Relaxed surfaces of Mn7WP12O48 (P1)

Miller indices refer to the conventional cell with roughly a = 8.5 Å, b = 8.5 Å, c = 11.8 Å, alpha = 90.0°, beta = 89.9°, gamma = 90.0°. A slab's termination, or an adsorbate's site, needn't be the most stable one. Unless it was free, the lattice is the bulk crystal's, which may come from another functional.

A (001) slab (7 Mn, 48 O, 12 P and 1 W atoms, net moment 19 μB), relaxed in RPBE with the first 32 atoms held:
68
Lattice="8.3686 0 0 -0.0189 8.5524 0 0 0 26.3569" pbc="T T F"
O 5.004 0.299 10.493
O 8.098 4.411 10.774
O 0.652 1.088 10.978
O 1.471 7.068 10.981
O 2.895 5.097 11.185
O 2.608 2.489 11.445
O 5.653 4.87 11.545
Mn 4.106 3.69 11.559
W 8.3 7.979 11.645
P 7.148 4.821 11.925
P 5.224 0.692 11.958
O 6.764 0.352 12.234
O 5.16 2.226 12.164
O 7.555 6.326 12.275
O 4.362 8.384 12.912
O 7.393 3.928 13.144
O 0.778 8.29 13.316
O 3.823 4.111 13.438
O 0.752 2.122 14.046
O 1.42 4.666 14.076
O 3.083 6.48 14.217
P 2.921 4.935 14.405
P 1.136 0.714 14.543
Mn 8.317 3.711 14.799
Mn 4.158 7.934 14.833
O 2.628 0.604 14.863
O 5.653 6.726 14.889
O 5.399 0.794 15.19
O 6.769 2.835 15.397
O 7.689 5.381 15.426
O 0.158 0.255 15.647
O 3.228 4.516 15.853
O 4.912 3.904 7.252
O 8.073 7.905 7.454
O 4.902 1.521 8.061
O 5.626 7.566 8.172
P 5.278 3.03 8.428
O 7.23 5.649 8.365
P 7.144 7.239 8.415
O 6.856 3.042 8.68
Mn 4.246 0.013 8.91
Mn 8.262 4.261 9.006
O 1.425 5.422 9.019
O 1.164 2.83 9.206
O 3.423 6.843 9.328
O 2.608 0.852 9.371
O 4.468 3.381 9.716
O 7.448 7.643 9.948
P 2.354 6.058 10.094
P 1.825 1.88 10.232
P 6.474 6.094 16.088
P 5.951 1.819 16.235
O 0.84 3.306 16.425
O 3.792 7.629 16.658
O 4.823 2.543 17.026
O 5.637 5.116 16.981
O 7.055 7.11 17.13
O 6.798 1.139 17.382
Mn 4.031 4.244 17.402
Mn 8.279 8.538 17.386
O 1.377 7.323 17.69
P 1.112 2.939 17.905
P 2.945 7.246 17.913
O 0.943 1.363 18.11
O 2.638 3.231 18.19
O 3.314 5.745 18.271
O 0.264 3.635 18.957
O 3.29 8.127 19.108

A (001) slab (7 Mn, 48 O, 12 P and 1 W atoms, net moment 19 μB), relaxed in RPBE with the first 48 atoms held:
68
Lattice="8.3686 0 0 -0.0189 8.5524 0 0 0 26.3569" pbc="T T F"
O 4.912 3.904 6.002
O 8.073 7.905 6.204
O 4.902 1.521 6.811
O 5.626 7.566 6.922
O 7.23 5.649 7.115
P 5.278 3.03 7.178
P 7.144 7.239 7.165
O 6.856 3.042 7.43
Mn 4.246 0.013 7.66
Mn 8.262 4.261 7.756
O 1.425 5.422 7.769
O 1.164 2.83 7.956
O 2.608 0.852 8.121
O 3.423 6.843 8.078
O 4.468 3.381 8.466
O 7.448 7.643 8.698
P 2.354 6.058 8.844
P 1.825 1.88 8.982
O 5.004 0.299 9.243
O 8.098 4.411 9.524
O 0.652 1.088 9.728
O 1.471 7.068 9.731
O 2.895 5.097 9.935
O 2.608 2.489 10.195
Mn 4.106 3.69 10.309
O 5.653 4.87 10.295
W 8.3 7.979 10.395
P 5.224 0.692 10.708
P 7.148 4.821 10.675
O 5.16 2.226 10.914
O 6.764 0.352 10.984
O 7.555 6.326 11.025
O 4.362 8.384 11.662
O 7.393 3.928 11.894
O 0.778 8.29 12.066
O 3.823 4.111 12.188
O 0.752 2.122 12.796
O 1.42 4.666 12.826
O 3.083 6.48 12.967
P 2.921 4.935 13.155
P 1.136 0.714 13.293
Mn 8.317 3.711 13.549
O 2.628 0.604 13.613
O 5.653 6.726 13.639
Mn 4.158 7.934 13.583
O 5.399 0.794 13.94
O 6.769 2.835 14.147
O 7.689 5.381 14.176
O 0.139 0.126 14.328
O 3.154 4.416 14.594
P 6.465 6.083 14.835
P 5.956 1.815 14.983
O 0.814 3.307 15.186
O 3.789 7.624 15.407
O 5.611 5.098 15.697
O 4.835 2.528 15.791
O 7.038 7.089 15.892
O 6.823 1.127 16.108
Mn 4.014 4.221 16.136
Mn 8.281 8.508 16.095
O 1.368 7.291 16.419
P 1.107 2.905 16.651
P 2.935 7.224 16.651
O 0.965 1.321 16.804
O 2.631 3.205 16.939
O 3.301 5.72 16.997
O 0.258 3.561 17.726
O 3.27 8.094 17.856

A (001) slab (7 Mn, 48 O, 12 P and 1 W atoms, net moment 19 μB), relaxed in RPBE with the first 49 atoms held:
68
Lattice="8.3686 0 0 -0.0189 8.5524 0 0 0 26.3569" pbc="T T F"
O 3.29 8.127 5.999
O 0.264 3.635 6.15
O 3.314 5.745 6.836
O 2.638 3.231 6.917
O 0.943 1.363 6.997
P 1.112 2.939 7.202
P 2.945 7.246 7.194
O 1.377 7.323 7.417
O 6.798 1.139 7.725
Mn 4.031 4.244 7.705
Mn 8.279 8.538 7.721
O 7.055 7.11 7.977
O 4.823 2.543 8.08
O 5.637 5.116 8.126
O 3.792 7.629 8.449
O 0.84 3.306 8.681
P 5.951 1.819 8.872
P 6.474 6.094 9.019
O 3.228 4.516 9.254
O 0.158 0.255 9.46
O 6.769 2.835 9.71
O 7.689 5.381 9.681
O 5.399 0.794 9.917
O 2.628 0.604 10.244
O 5.653 6.726 10.218
Mn 8.317 3.711 10.308
Mn 4.158 7.934 10.274
P 1.136 0.714 10.564
P 2.921 4.935 10.702
O 3.083 6.48 10.89
O 1.42 4.666 11.031
O 0.752 2.122 11.061
O 3.823 4.111 11.669
O 0.778 8.29 11.791
O 7.393 3.928 11.963
O 4.362 8.384 12.195
O 7.555 6.326 12.832
O 6.764 0.352 12.873
O 5.16 2.226 12.943
P 5.224 0.692 13.149
P 7.148 4.821 13.182
Mn 4.106 3.69 13.548
W 8.3 7.979 13.462
O 5.653 4.87 13.562
O 2.608 2.489 13.662
O 2.895 5.097 13.922
O 0.652 1.088 14.129
O 1.471 7.068 14.126
O 8.098 4.411 14.333
O 5.059 0.224 14.603
P 1.828 1.877 14.873
P 2.353 6.057 15.013
O 7.458 7.637 15.163
O 4.471 3.379 15.389
O 2.628 0.847 15.715
O 3.422 6.84 15.782
O 1.171 2.822 15.904
Mn 8.266 4.256 16.101
O 1.426 5.418 16.087
Mn 4.261 0.005 16.183
O 6.861 3.037 16.421
P 5.284 3.024 16.675
O 7.236 5.642 16.745
P 7.151 7.232 16.695
O 5.631 7.556 16.937
O 4.916 1.51 17.029
O 8.077 7.897 17.657
O 4.916 3.889 17.855

A (001) slab with C added as an adsorbate (1 C, 7 Mn, 48 O, 12 P and 1 W atoms, net moment 21 μB), relaxed in RPBE with the first 49 atoms held:
69
Lattice="8.3686 0 0 -0.0189 8.5524 0 0 0 26.3569" pbc="T T F"
O 3.29 8.127 5.999
O 0.264 3.635 6.15
O 3.314 5.745 6.836
O 2.638 3.231 6.917
O 0.943 1.363 6.997
P 1.112 2.939 7.202
P 2.945 7.246 7.194
O 1.377 7.323 7.417
O 6.798 1.139 7.725
Mn 4.031 4.244 7.705
Mn 8.279 8.538 7.721
O 7.055 7.11 7.977
O 4.823 2.543 8.08
O 5.637 5.116 8.126
O 3.792 7.629 8.449
O 0.84 3.306 8.681
P 5.951 1.819 8.872
P 6.474 6.094 9.019
O 3.228 4.516 9.254
O 0.158 0.255 9.46
O 6.769 2.835 9.71
O 7.689 5.381 9.681
O 5.399 0.794 9.917
O 2.628 0.604 10.244
O 5.653 6.726 10.218
Mn 8.317 3.711 10.308
Mn 4.158 7.934 10.274
P 1.136 0.714 10.564
P 2.921 4.935 10.702
O 3.083 6.48 10.89
O 1.42 4.666 11.031
O 0.752 2.122 11.061
O 3.823 4.111 11.669
O 0.778 8.29 11.791
O 7.393 3.928 11.963
O 4.362 8.384 12.195
O 7.555 6.326 12.832
O 6.764 0.352 12.873
O 5.16 2.226 12.943
P 5.224 0.692 13.149
P 7.148 4.821 13.182
Mn 4.106 3.69 13.548
W 8.3 7.979 13.462
O 5.653 4.87 13.562
O 2.608 2.489 13.662
O 2.895 5.097 13.922
O 0.652 1.088 14.129
O 1.471 7.068 14.126
O 8.098 4.411 14.333
O 5.049 0.389 14.631
P 1.827 1.862 14.879
P 2.339 6.051 14.987
O 7.459 7.645 15.156
O 4.492 3.44 15.53
O 2.614 0.843 15.741
O 3.455 6.712 15.799
O 1.197 2.833 15.907
Mn 8.35 4.316 16.142
O 1.442 5.45 16.114
Mn 4.162 8.402 16.207
O 6.868 3.023 16.625
P 5.369 3.102 16.696
O 7.178 5.656 16.718
P 7.179 7.259 16.708
O 5.682 7.67 17.002
O 4.749 1.739 17.511
O 8.158 7.895 17.624
O 4.759 3.75 18.156
C 4.342 2.541 18.579

A (001) slab with C added as an adsorbate (1 C, 7 Mn, 48 O, 12 P and 1 W atoms, net moment 23 μB), relaxed in RPBE with the first 48 atoms held:
69
Lattice="8.3686 0 0 -0.0189 8.5524 0 0 0 26.3569" pbc="T T F"
O 4.912 3.904 6.002
O 8.073 7.905 6.204
O 4.902 1.521 6.811
O 5.626 7.566 6.922
O 7.23 5.649 7.115
P 5.278 3.03 7.178
P 7.144 7.239 7.165
O 6.856 3.042 7.43
Mn 4.246 0.013 7.66
Mn 8.262 4.261 7.756
O 1.425 5.422 7.769
O 1.164 2.83 7.956
O 2.608 0.852 8.121
O 3.423 6.843 8.078
O 4.468 3.381 8.466
O 7.448 7.643 8.698
P 2.354 6.058 8.844
P 1.825 1.88 8.982
O 5.004 0.299 9.243
O 8.098 4.411 9.524
O 0.652 1.088 9.728
O 1.471 7.068 9.731
O 2.895 5.097 9.935
O 2.608 2.489 10.195
Mn 4.106 3.69 10.309
O 5.653 4.87 10.295
W 8.3 7.979 10.395
P 5.224 0.692 10.708
P 7.148 4.821 10.675
O 5.16 2.226 10.914
O 6.764 0.352 10.984
O 7.555 6.326 11.025
O 4.362 8.384 11.662
O 7.393 3.928 11.894
O 0.778 8.29 12.066
O 3.823 4.111 12.188
O 0.752 2.122 12.796
O 1.42 4.666 12.826
O 3.083 6.48 12.967
P 2.921 4.935 13.155
P 1.136 0.714 13.293
Mn 8.317 3.711 13.549
O 2.628 0.604 13.613
O 5.653 6.726 13.639
Mn 4.158 7.934 13.583
O 5.399 0.794 13.94
O 6.769 2.835 14.147
O 7.689 5.381 14.176
O 0.283 0.208 14.442
O 3.134 4.618 14.651
P 6.452 6.06 14.817
P 5.954 1.808 14.958
O 0.78 3.269 15.508
O 3.623 7.635 15.613
O 4.752 2.469 15.712
O 5.694 5.027 15.712
O 6.921 7.052 15.934
O 6.735 1.175 16.174
Mn 4.179 4.136 16.238
Mn 8.079 8.455 16.261
P 2.738 6.805 16.483
P 1.459 2.552 16.614
O 1.297 7.127 16.754
O 0.925 1.278 17.219
O 2.709 3.085 17.259
O 3.353 5.686 17.292
O 3.629 8.508 19.465
C 3.238 0.818 20.15
O 2.83 1.677 20.84

A (001) slab (7 Mn, 48 O, 12 P and 1 W atoms, net moment 19 μB), relaxed in r2SCAN with the first 24 atoms held:
68
Lattice="8.1455 0 0 -0.0118 8.3933 0 0 0 26.0104" pbc="T T F"
O 2.755 4.978 11.068
O 2.52 2.43 11.397
O 5.47 4.808 11.361
Mn 3.969 3.635 11.46
W 8.057 7.832 11.559
P 5.061 0.719 11.845
P 6.925 4.749 11.804
O 5.032 2.23 12.051
O 6.545 0.338 12.196
O 7.342 6.204 12.219
O 4.143 8.287 12.742
O 7.093 3.835 12.993
O 0.805 8.124 13.177
O 3.743 4.084 13.286
O 0.691 2.099 13.799
O 1.338 4.573 13.799
O 2.928 6.408 13.981
P 2.789 4.887 14.19
P 1.078 0.74 14.359
Mn 8.057 3.642 14.563
O 5.47 6.609 14.601
Mn 4.011 7.813 14.597
O 2.536 0.635 14.748
O 5.248 0.765 14.971
O 4.852 3.866 7.277
O 7.99 7.645 7.526
O 4.743 1.489 8.005
O 5.507 7.451 8.091
P 5.137 2.947 8.426
O 6.947 5.482 8.444
P 6.971 7.053 8.394
O 6.668 2.932 8.747
O 1.346 5.351 8.946
Mn 4.136 8.384 8.856
Mn 8.054 4.16 9.001
O 1.193 2.804 9.151
O 3.379 6.695 9.274
O 2.562 0.8 9.378
O 4.271 3.263 9.661
O 7.198 7.465 9.927
P 2.28 5.956 10.002
P 1.779 1.84 10.176
O 4.96 0.304 10.389
O 7.945 4.258 10.767
O 0.588 1.08 10.852
O 1.442 6.963 10.872
O 6.521 2.82 15.209
O 7.474 5.292 15.238
O 0.043 0.226 15.368
O 2.943 4.485 15.659
P 6.238 5.984 15.812
P 5.719 1.807 15.996
O 0.8 3.151 16.12
O 3.692 7.424 16.39
O 5.384 5.002 16.636
O 4.55 2.482 16.729
O 6.737 7.012 16.856
O 6.548 1.155 17.146
Mn 3.832 4.15 17.128
Mn 7.959 8.385 17.095
O 1.272 7.163 17.342
P 0.994 2.857 17.609
P 2.796 7.068 17.573
O 0.887 1.296 17.808
O 2.464 3.216 17.956
O 3.193 5.652 18.036
O 0.04 3.519 18.556
O 3.022 8.049 18.742

A (1-10) slab (14 Mn, 96 O, 24 P and 2 W atoms, net moment 42 μB), relaxed in r2SCAN with the first 63 atoms held:
136
Lattice="11.4279 0 0 0.0872 11.7039 0 0 0 28.5463" pbc="T T F"
O 11.09 5.582 11.568
O 6.5 4.611 11.747
O 4.694 8.16 11.751
O 5.73 11.298 12
O 9.476 3.835 12.246
O 2.348 6.847 12.239
O 2.652 4.421 12.474
O 10.387 1.335 12.605
Mn 3.13 2.625 12.646
O 4.97 2.919 12.623
P 10.07 5.186 12.64
O 7.057 8.329 12.584
Mn 3.089 8.5 12.643
O 3.451 0.798 12.685
P 0.42 0.943 12.676
O 1.285 2.213 12.75
O 8.902 6.187 12.786
Mn 8.837 2.258 12.999
Mn 8.915 8.068 12.994
P 4.55 11.413 12.972
P 6.09 3.86 13.063
O 9.082 9.975 13.211
O 3.782 10.127 13.183
O 10.706 7.959 13.379
O 8.065 0.613 13.522
O 1.541 8.988 13.505
O 7.278 3.079 13.569
O 0.767 11.681 13.846
O 10.881 5.028 13.929
O 5.664 4.921 14.069
O 3.76 7.677 14.191
P 8.708 11.069 14.187
O 5.151 0.015 14.341
P 0.407 8.396 14.337
O 3.234 2.778 14.548
O 9.523 2.7 14.652
O 8.311 7.819 14.755
O 0.875 7.12 15.043
O 1.679 4.651 15.053
O 7.531 10.536 15.087
O 9.789 11.479 15.177
O 11.383 9.466 15.335
P 4.35 7.969 15.55
O 5.201 9.293 15.477
P 2.819 3.802 15.609
Mn 0.121 5.479 15.587
Mn 0.152 11.353 15.605
O 0.05 1.547 15.807
O 7.609 5.591 15.795
P 8.523 6.824 15.913
O 5.402 6.937 15.9
W 5.923 10.961 15.946
P 10.309 2.546 15.956
O 3.972 4.745 16.016
Mn 5.78 5.125 15.962
O 9.967 6.373 15.971
O 1.962 11.106 16.062
O 6.36 3.372 16.174
O 10.897 3.905 16.343
O 6.49 0.959 16.406
O 3.244 8.181 16.584
O 4.277 11.35 16.813
O 2.353 3.112 16.895
O 8.777 4.475 6.951
O 8.955 6.784 7.847
P 8.844 5.188 8.214
O 3.551 2.114 8.313
O 5.247 5.888 8.436
O 8.05 1.818 8.79
O 3.136 8.568 8.776
O 10.174 4.887 9.023
O 8.691 7.603 9.046
O 7.698 4.995 9.248
O 10.356 9.625 9.2
O 1.559 10.491 9.209
O 11.196 7.363 9.524
P 4.237 2.298 9.641
O 5.21 3.516 9.635
P 2.773 9.674 9.728
O 5.218 1.117 9.817
P 9.953 8.284 9.769
O 4.02 10.609 9.814
W 5.882 5.282 9.881
Mn 0.104 5.653 9.888
O 7.538 11.514 9.923
O 9.847 0.504 10
Mn 11.403 11.061 9.975
P 8.415 1.014 10.064
O 1.845 5.39 10.242
Mn 5.736 11.094 10.21
O 6.352 9.372 10.327
O 6.492 6.966 10.569
O 3.192 2.477 10.749
O 4.193 5.654 10.896
O 2.326 9.228 11.127
O 9.446 8.372 11.173
O 8.127 1.878 11.282
O 0.765 0.154 11.391
P 6.151 8.233 11.36
P 2.8 5.582 11.493
O 9.229 2.079 16.962
P 6.151 2.269 17.219
O 8.154 7.595 17.196
O 0.833 5.935 17.288
P 2.815 11.251 17.306
O 10.998 11.03 17.428
O 6.53 10.225 17.547
O 4.765 2.152 17.799
O 5.66 5.231 17.951
O 2.397 0.757 18.153
O 2.727 10.105 18.328
O 7.154 2.365 18.406
P 4.246 5.247 18.421
Mn 3.179 8.36 18.376
Mn 2.964 2.424 18.51
P 0.49 6.687 18.588
O 10.471 7.211 18.618
Mn 8.956 2.086 18.697
O 3.52 6.501 18.662
O 1.414 7.962 18.677
Mn 9.016 8.341 18.653
O 4.989 8.62 18.714
P 10.491 11.107 18.834
P 6.126 9.663 19.01
O 9.182 0.358 19.072
O 3.664 4.094 19.144
O 10.445 2.749 19.413
O 7.394 8.871 19.405
O 10.041 9.786 19.407
O 0.244 0.014 19.6
O 1.541 2.585 19.717
O 0.754 5.74 19.725
O 5.732 10.774 19.877
P 0.201 2.416 20.435
O 11.368 0.832 20.789
O 0.03 3.098 21.715

A (010) slab (14 Mn, 96 O, 24 P and 2 W atoms, net moment 43.1 μB), relaxed in r2SCAN with the first 81 atoms held:
136
Lattice="8.3933 0 0 -0.0065 11.4279 0 0 0 33.1284" pbc="T T F"
P 6.607 1.307 11.772
P 2.404 1.543 12.316
O 7.222 0.138 12.574
O 5.59 2.092 12.601
O 8.058 5.127 12.553
O 5.458 8.381 12.622
O 1.374 0.523 12.81
P 3.648 5.524 12.935
P 1.313 8.902 12.869
O 2.834 8.961 12.968
O 4.562 4.336 13.115
O 0.89 7.427 13.174
O 2.194 5.113 13.358
O 3.099 2.138 13.54
O 4.017 6.644 13.906
O 0.541 9.742 13.884
Mn 0.051 0.124 14.041
Mn 4.756 2.777 14.096
W 0.567 5.781 14.068
Mn 4.243 8.484 14.094
O 8.055 1.915 14.259
O 4.61 10.329 14.306
O 7.298 6.465 14.693
O 6.301 3.551 14.865
O 5.146 1.228 15.021
O 0.275 4.173 14.98
O 6.978 10.935 15.074
P 5.47 11.195 15.243
P 7.66 2.995 15.257
O 5.583 8.164 15.337
O 1.218 0.322 15.547
O 3.828 3.558 15.515
O 3.005 8.461 15.544
O 1.438 6.503 15.566
P 6.564 7.153 15.889
P 2.438 7.356 16.434
O 7.635 7.921 16.632
O 7.767 2.622 16.718
O 5.972 5.972 16.667
O 5.162 10.812 16.702
O 3.424 6.304 16.901
P 3.515 3.182 16.971
P 1.286 11.297 17.009
O 1.995 3.393 17.11
O 3.881 1.739 17.243
O 0.282 10.163 17.194
O 2.693 10.83 17.39
O 1.703 7.945 17.613
O 4.319 4.097 17.914
O 0.938 0.999 18.001
Mn 4.257 0.157 18.141
Mn 4.769 5.926 18.118
Mn 0.591 2.789 18.201
Mn 0.033 8.614 18.153
O 0.117 4.646 18.313
O 5.078 7.735 18.344
O 5.913 0.81 18.694
O 6.861 9.355 18.849
O 8.051 7.01 19.03
O 4.474 10.027 19.1
O 6.175 5.347 19.186
P 7.687 5.554 19.21
P 5.471 8.888 19.292
O 7.64 2.43 19.433
O 3.427 0.825 19.645
O 3.598 6.042 19.62
O 0.939 9.356 19.593
O 1.797 2.802 19.659
P 6.619 1.399 19.917
P 2.416 1.635 20.461
O 7.234 0.23 20.719
O 5.601 2.184 20.746
O 8.07 5.219 20.698
O 5.469 8.473 20.767
O 1.386 0.615 20.955
P 1.325 8.994 21.014
P 3.659 5.616 21.08
O 2.846 9.053 21.113
O 4.573 4.428 21.26
O 0.901 7.519 21.319
O 2.205 5.205 21.503
O 3.834 3.313 7.215
O 1.105 0.08 7.295
P 3.472 3.009 8.631
P 1.283 11.177 8.714
O 1.931 2.851 8.792
O 0.508 9.774 8.938
O 4.149 1.682 9.076
O 2.738 10.888 9.154
O 3.967 4.156 9.543
O 0.653 0.741 9.748
Mn 4.192 0.155 10.064
Mn 0.704 2.548 10.11
O 0.48 4.425 10.224
Mn 4.782 5.657 10.242
Mn 8.361 8.616 10.153
O 5.277 7.432 10.25
O 5.902 0.625 10.572
O 6.486 4.976 10.585
O 8.254 6.787 10.596
O 6.841 9.273 10.716
O 4.47 9.767 10.651
P 7.906 5.333 10.972
P 5.431 8.7 11.129
O 7.613 2.325 11.197
O 1.079 9.241 11.388
O 1.888 2.701 11.454
O 3.468 6.001 11.498
O 3.423 0.671 11.554
O 3.115 2.251 21.703
O 0.58 9.875 22.045
Mn 8.373 0.203 22.071
O 4.05 6.729 22.056
Mn 4.823 2.81 22.16
W 0.576 5.865 22.24
Mn 4.274 8.577 22.218
O 8.225 1.963 22.539
O 4.578 10.456 22.491
O 6.288 3.585 22.974
O 7.408 6.634 22.963
O 0.236 4.26 23.149
O 6.989 11.127 23.242
O 5.064 1.352 23.25
O 5.685 8.342 23.407
P 5.475 11.306 23.403
P 7.651 3.051 23.483
O 1.575 6.542 23.696
O 3.084 8.536 23.689
P 6.785 7.563 24.088
P 2.638 7.346 24.547
O 7.86 8.433 24.698
O 5.067 10.827 24.82
O 7.659 2.675 24.911
O 3.715 6.386 25.009
O 6.365 6.697 25.267
O 2.023 7.769 25.871

A (210) slab (21 Mn, 144 O, 36 P and 3 W atoms, net moment 61 μB), relaxed in r2SCAN with the first 93 atoms held:
204
Lattice="11.4279 0 0 0.1886 18.3147 0 0 0 28.5095" pbc="T T F"
P 10.221 8.905 11.829
O 9.788 2.793 11.906
O 10.3 5.346 12.015
P 10.08 17.575 12.073
P 0.333 5.3 12.41
O 1.459 12.269 12.419
O 6.509 16.553 12.363
O 9.191 9.802 12.518
P 6.067 10.022 12.459
O 11.3 14.159 12.494
O 10.702 0.448 12.599
Mn 11.37 2.165 12.649
O 7.43 2.397 12.603
O 3.364 5.267 12.551
Mn 3.007 11.302 12.635
O 5.485 0.55 12.742
O 11.391 8.472 12.743
O 4.611 10.35 12.701
O 5.119 14.244 12.701
O 0.716 3.861 12.802
O 6.975 11.196 12.781
O 2.662 17.194 12.757
O 7.978 6.014 12.972
Mn 5.601 2.421 13.097
Mn 8.832 11.512 13.15
P 0.325 12.893 13.228
O 1.5 1.414 13.286
O 9.485 16.805 13.251
O 10.623 11.849 13.366
O 3.793 2.362 13.476
O 5.556 4.261 13.504
O 6.402 8.874 13.479
P 6.099 17.594 13.464
P 4.376 5.224 13.676
O 0.593 6.139 13.674
O 5.064 6.624 13.782
O 3.678 12.544 13.873
O 8.229 13.125 13.901
P 4.267 13.929 13.988
O 2.266 10.435 14.1
O 3.161 14.98 14.086
O 4.98 16.9 14.237
P 2.639 1.699 14.26
O 9.615 7.354 14.255
O 10.718 2.43 14.375
P 8.534 6.287 14.359
O 7.287 17.852 14.358
Mn 11.406 7.726 14.5
Mn 3.139 16.836 14.524
O 0.793 13.197 14.653
O 6.181 2.114 14.835
O 8.066 15.381 14.802
O 3.055 0.386 14.932
O 1.788 8.092 14.869
O 4.103 8.882 14.854
O 8.82 10.767 14.89
O 1.295 16.815 14.949
O 9.344 0.463 15.037
O 3.607 5.053 14.968
W 5.748 7.939 14.974
Mn 8.847 17.067 14.978
O 8.907 5.035 15.122
O 7.356 6.993 15.131
P 2.628 9.347 15.092
O 11.007 9.425 15.115
O 5.319 13.964 15.078
P 8.441 13.943 15.189
O 2.174 2.728 15.294
P 10.129 1.665 15.562
O 9.885 13.868 15.639
O 10.396 16.422 15.747
P 9.988 10.336 15.805
O 6.417 9.314 16.096
P 0.43 16.376 16.143
P 5.975 2.783 16.191
O 1.367 5.03 16.152
O 11.209 6.92 16.226
O 9.099 2.563 16.251
O 10.798 11.523 16.332
O 7.527 13.472 16.336
O 3.46 16.342 16.284
O 4.52 3.111 16.434
Mn 2.915 4.062 16.368
O 5.027 7.005 16.433
Mn 11.466 13.24 16.382
O 11.299 1.232 16.476
O 6.883 3.957 16.514
O 2.57 9.955 16.489
O 5.581 11.625 16.475
O 0.813 14.937 16.535
O 8.074 17.089 16.704
Mn 5.698 13.496 16.83
Mn 8.74 4.273 16.883
O 5.464 17.229 7.497
O 1.321 1.157 8.71
P 5.919 17.573 8.842
O 11.084 3.108 8.876
Mn 4.498 10.007 8.92
O 4.719 11.766 8.894
O 7.328 18.292 8.85
O 5.413 8.359 9.042
O 2.66 10.039 9.085
O 3.533 2.514 9.224
O 8.05 12.885 9.168
O 2.768 13.427 9.164
Mn 2.961 0.647 9.418
O 10.369 0.78 9.389
P 0.141 1.832 9.468
O 4.75 0.119 9.68
Mn 8.607 0.578 9.688
O 6.267 16.284 9.732
P 3.938 12.829 9.801
O 4.005 4.887 9.929
O 0.411 9.101 9.914
O 2.455 7.8 10.011
O 5.128 13.833 10.087
O 8.058 2.178 10.156
P 4.213 3.45 10.158
P 1.996 9.229 10.233
O 9.885 14.273 10.185
O 2.36 17.572 10.305
O 7.12 6.993 10.39
P 5.892 7.847 10.423
P 8.626 13.37 10.428
O 10.928 9.9 10.737
O 0.673 1.957 10.913
Mn 11.422 14.969 10.89
O 8.028 4.384 10.999
Mn 2.983 6.419 11.15
O 9.561 7.771 11.068
O 6.296 9.352 11.056
O 3.746 12.098 11.146
O 4.15 16.05 11.136
O 10.895 16.737 11.103
O 5.098 2.885 11.196
O 1.215 5.819 11.242
O 4.737 7.326 11.246
O 7.543 14.353 11.157
W 5.875 15.174 11.192
O 1.791 15.342 11.173
O 8.808 18.057 11.249
Mn 8.753 6.088 11.268
O 8.977 12.287 11.447
P 2.716 16.54 11.38
P 8.345 2.964 11.506
O 2.265 9.822 11.584
P 0.22 5.64 16.945
O 9.306 9.48 16.901
O 1.679 12.552 17.046
O 10.55 4.562 17.087
O 6.294 1.671 17.245
P 5.994 10.361 17.199
O 5.636 15.279 17.274
P 4.458 16.291 17.438
O 0.691 17.199 17.438
O 8.382 6.038 17.521
O 4.019 13.348 17.639
O 3.773 5.272 17.711
O 5.062 17.654 17.711
P 4.291 6.663 17.776
O 2.156 3.238 17.852
O 4.858 9.701 17.995
Mn 11.381 0.49 18.081
O 3.242 7.708 18.085
O 7.164 10.636 18.131
O 10.756 13.374 18.129
P 8.582 17.375 18.12
Mn 3.006 9.595 18.205
P 2.695 12.732 18.162
O 9.824 18.252 18.217
O 0.606 6.028 18.392
O 1.686 0.844 18.53
O 3.985 1.75 18.646
O 8.7 3.517 18.607
Mn 8.782 9.789 18.557
O 8.834 15.947 18.631
O 7.74 8.202 18.668
O 3.003 11.311 18.746
P 7.955 6.701 18.825
O 3.704 15.974 18.765
P 2.506 2.137 18.858
O 1.333 9.228 18.932
O 7.5 18.105 18.903
W 5.67 0.879 18.962
O 10.856 2.055 18.994
O 5.344 6.958 18.976
O 9.382 11.424 19.021
O 6.475 6.04 19.156
O 10.255 8.947 19.203
P 10.511 12.458 19.32
O 2.299 13.638 19.314
P 9.829 3.056 19.541
Mn 10.823 6.055 19.818
O 0.379 11.784 19.804
P 0.198 8.976 19.933
O 8.885 6.364 19.977
O 10.608 4.258 20.09
O 6.217 1.931 20.179
O 5.105 18.029 20.188
O 2.193 2.544 20.268
O 0.254 7.552 20.536
O 10.104 13.248 20.564
O 9.233 2.223 20.693
O 0.219 9.952 21.112
